Relaxed structures: Pm-3m SrMg(110) on P-6m2 WC(10-10)

2 cells of SrMg(110) on 6 of WC(10-10), with [1-10] along [1-210]; the film is strained by +1.7% and −1.7% in the plane and −0.5% along its normal. The learned potential PET-MAD placed the film on the substrate, for up to three pairs of terminations. DFT then relaxed up to 6 Å on each side of the interface, with the rest of the substrate held and the rest of the film rigid, and the same atoms of each slab alone.

The interface (30 C, 8 Mg, 8 Sr and 30 W atoms), relaxed in r2SCAN+rVV10:
76
Lattice="0 5.8098 0 -8.4986 0 0 0 0 35.84" pbc="T T F"
W -5.668 0 7.03
W -2.835 0 7.03
W -0.002 0 7.03
W -5.668 2.905 7.03
W -2.835 2.905 7.03
W -0.002 2.905 7.03
C -7.086 1.452 7.756
C -4.253 1.452 7.756
C -1.42 1.452 7.756
C -7.086 4.357 7.756
C -4.253 4.357 7.756
C -1.42 4.357 7.756
W -5.667 1.453 9.46
W -2.834 1.453 9.46
W -0.002 1.453 9.46
W -5.667 4.357 9.46
W -2.834 4.357 9.46
W -0.002 4.357 9.46
C -7.087 0 10.316
C -4.254 0 10.316
C -1.421 0 10.316
C -7.087 2.905 10.316
C -4.254 2.905 10.316
C -1.421 2.905 10.316
W -5.666 0 11.991
W -2.833 0 11.991
W 0 0 11.991
W -5.666 2.905 11.991
W -2.833 2.905 11.991
W 0 2.905 11.991
C -7.082 1.453 12.829
C -4.249 1.453 12.829
C -1.416 1.453 12.829
C -7.082 4.357 12.829
C -4.249 4.357 12.829
C -1.416 4.357 12.829
W -8.498 1.456 14.514
W -5.667 1.453 14.502
W -2.83 1.453 14.502
W -8.498 4.355 14.514
W -5.667 4.357 14.502
W -2.83 4.357 14.502
C -7.083 0 15.342
C -4.248 0 15.322
C -1.413 0 15.342
C -4.247 2.905 15.318
C -7.086 2.905 15.359
C -1.41 2.905 15.361
W -8.497 0 17.006
W -5.67 0 17.009
W -2.823 0 17.005
W -5.642 2.905 17.009
W -2.851 2.905 17.014
W -8.495 2.905 17.064
C -4.248 1.443 17.663
C -4.248 4.367 17.663
C -7.074 1.452 17.818
C -1.42 1.45 17.824
C -7.074 4.358 17.818
C -1.42 4.361 17.823
Mg -6.751 2.91 19.655
Mg -1.679 2.91 19.658
Sr -8.455 0.005 20.02
Sr -4.176 0.007 20.038
Mg -6.323 0.004 22.936
Mg -2.048 0.004 22.949
Sr -4.185 2.909 22.913
Sr -8.435 2.908 22.959
Sr -8.434 0.002 25.802
Sr -4.185 0.002 25.802
Mg -6.307 2.909 25.934
Mg -2.058 2.909 25.934
Mg -6.31 5.805 28.555
Mg -2.061 5.805 28.555
Sr -8.434 2.9 28.824
Sr -4.184 2.9 28.824

The strained slab of Pm-3m SrMg(110) alone (8 Mg and 8 Sr atoms), relaxed in r2SCAN+rVV10:
16
Lattice="0 5.8098 0 -8.4986 0 0 0 0 22.4" pbc="T T F"
Sr -8.397 5.801 6.73
Sr -4.147 5.801 6.73
Mg -6.272 2.894 7.128
Mg -2.022 2.894 7.128
Mg -6.272 5.807 9.559
Mg -2.022 5.807 9.559
Sr -8.396 2.902 9.831
Sr -4.147 2.902 9.831
Sr -8.398 5.808 12.648
Sr -4.149 5.808 12.648
Mg -6.271 2.906 12.78
Mg -2.022 2.906 12.78
Mg -6.274 5.802 15.401
Mg -2.025 5.802 15.401
Sr -8.398 2.896 15.67
Sr -4.148 2.896 15.67
